Relaxed structures: Fm-3m Li2O(111) on P63/mmc K3P(0001)

3 cells of Li2O(111) on 1 of K3P(0001), with [11-2] along [11-20]; the film is strained by +0.9% and +0.9% in the plane and −0.3% along its normal. The learned potential PET-MAD placed the film on the substrate, for up to three pairs of terminations. DFT then relaxed up to 6 Å on each side of the interface, with the rest of the substrate held and the rest of the film rigid, and the same atoms of each slab alone.

The interface (15 K, 42 Li, 21 O and 5 P atoms), relaxed in r2SCAN+rVV10:
83
Lattice="5.6418 0 0 -2.8209 4.8859 0 0 0 56" pbc="T T F"
K 0.009 3.259 7.129
P 2.817 1.619 8.887
K -2.812 4.884 8.872
K -0.001 3.256 10.581
K 2.821 1.629 12.21
K 0 0 13.894
P 0 3.257 13.894
K 2.821 1.629 15.577
K 0 3.257 17.194
K 0 0 18.877
P 2.821 1.629 18.877
K 0 3.257 20.56
K 2.821 1.629 22.177
K 0 0 23.861
P 0 3.257 23.861
K 2.821 1.629 25.544
K 0.011 3.275 27.087
P 2.861 1.669 28.813
K 0.054 0.039 29.044
K 0.073 3.27 30.294
Li 2.443 1.965 31.316
Li 4.627 1.058 32.119
Li -1.126 4.408 32.313
O 0.86 1.125 32.531
O 3.737 2.697 32.604
O 0.729 4.475 32.666
Li 0.088 2.738 33.2
Li 2.499 4.064 33.172
Li 2.698 1.203 33.353
Li 0.766 1.03 34.521
Li 3.745 2.746 34.572
Li 0.797 4.394 34.609
O -0.089 2.716 35.226
O 2.705 4.328 35.203
O 2.705 1.104 35.254
Li 4.597 1.097 35.892
Li 1.774 2.703 35.857
Li -1.057 4.363 35.896
Li 2.712 1.091 37.192
Li -0.108 2.72 37.192
Li 2.712 4.348 37.192
O 4.593 1.091 37.849
O 1.772 2.72 37.849
O -1.049 4.348 37.849
Li 0.832 1.091 38.506
Li 3.653 2.72 38.506
Li 0.832 4.348 38.506
Li 4.593 1.091 39.821
Li 1.772 2.72 39.821
Li -1.049 4.348 39.821
O 0.832 1.091 40.478
O 3.653 2.72 40.478
O 0.832 4.348 40.478
Li 2.712 1.091 41.135
Li -0.108 2.72 41.135
Li 2.712 4.348 41.135
Li 0.832 1.091 42.449
Li 3.653 2.72 42.449
Li 0.832 4.348 42.449
O 2.712 1.091 43.106
O -0.108 2.72 43.106
O 2.712 4.348 43.106
Li 4.593 1.091 43.763
Li 1.772 2.72 43.763
Li -1.049 4.348 43.763
Li 2.713 1.09 45.064
Li -0.108 2.719 45.064
Li 2.713 4.348 45.064
O 4.598 1.091 45.708
O 1.777 2.719 45.708
O -1.044 4.348 45.708
Li 0.831 1.089 46.36
Li 3.652 2.718 46.36
Li 0.831 4.347 46.36
Li 4.596 1.093 47.667
Li 1.775 2.721 47.667
Li -1.046 4.35 47.667
O 0.834 1.091 48.322
O 3.655 2.719 48.322
O 0.834 4.348 48.322
Li 2.711 1.09 48.942
Li -0.109 2.719 48.942
Li 2.711 4.348 48.942

The strained slab of Fm-3m Li2O(111) alone (42 Li and 21 O atoms), relaxed in r2SCAN+rVV10:
63
Lattice="5.6418 0 0 -2.8209 4.8859 0 0 0 30.24" pbc="T T F"
Li 4.602 1.101 6.657
Li 1.781 2.729 6.657
Li -1.04 4.358 6.657
O 0.841 1.101 7.276
O 3.662 2.73 7.276
O 0.841 4.358 7.276
Li 2.721 1.101 7.932
Li -0.1 2.73 7.932
Li 2.721 4.359 7.932
Li 0.84 1.103 9.237
Li 3.661 2.731 9.237
Li 0.84 4.36 9.237
O 2.722 1.104 9.89
O -0.099 2.732 9.89
O 2.722 4.361 9.89
Li 4.6 1.103 10.535
Li 1.779 2.732 10.535
Li -1.042 4.361 10.535
Li 2.72 1.105 11.834
Li -0.101 2.733 11.834
Li 2.72 4.362 11.834
O 4.601 1.105 12.491
O 1.78 2.733 12.491
O -1.041 4.362 12.491
Li 0.84 1.105 13.148
Li 3.66 2.733 13.148
Li 0.84 4.362 13.148
Li 4.601 1.105 14.462
Li 1.78 2.733 14.462
Li -1.041 4.362 14.462
O 0.84 1.105 15.119
O 3.66 2.733 15.119
O 0.84 4.362 15.119
Li 2.72 1.105 15.776
Li -0.101 2.733 15.776
Li 2.72 4.362 15.776
Li 0.84 1.105 17.09
Li 3.66 2.733 17.09
Li 0.84 4.362 17.09
O 2.72 1.105 17.747
O -0.101 2.733 17.747
O 2.72 4.362 17.747
Li 4.601 1.105 18.405
Li 1.78 2.733 18.405
Li -1.041 4.362 18.405
Li 2.721 1.104 19.706
Li -0.1 2.732 19.706
Li 2.721 4.361 19.706
O 4.605 1.104 20.35
O 1.785 2.733 20.35
O -1.036 4.362 20.35
Li 0.838 1.103 21.002
Li 3.659 2.732 21.002
Li 0.838 4.36 21.002
Li 4.604 1.107 22.309
Li 1.783 2.735 22.309
Li -1.038 4.364 22.309
O 0.841 1.104 22.964
O 3.662 2.733 22.964
O 0.841 4.362 22.964
Li 2.719 1.104 23.583
Li -0.102 2.733 23.583
Li 2.719 4.361 23.583
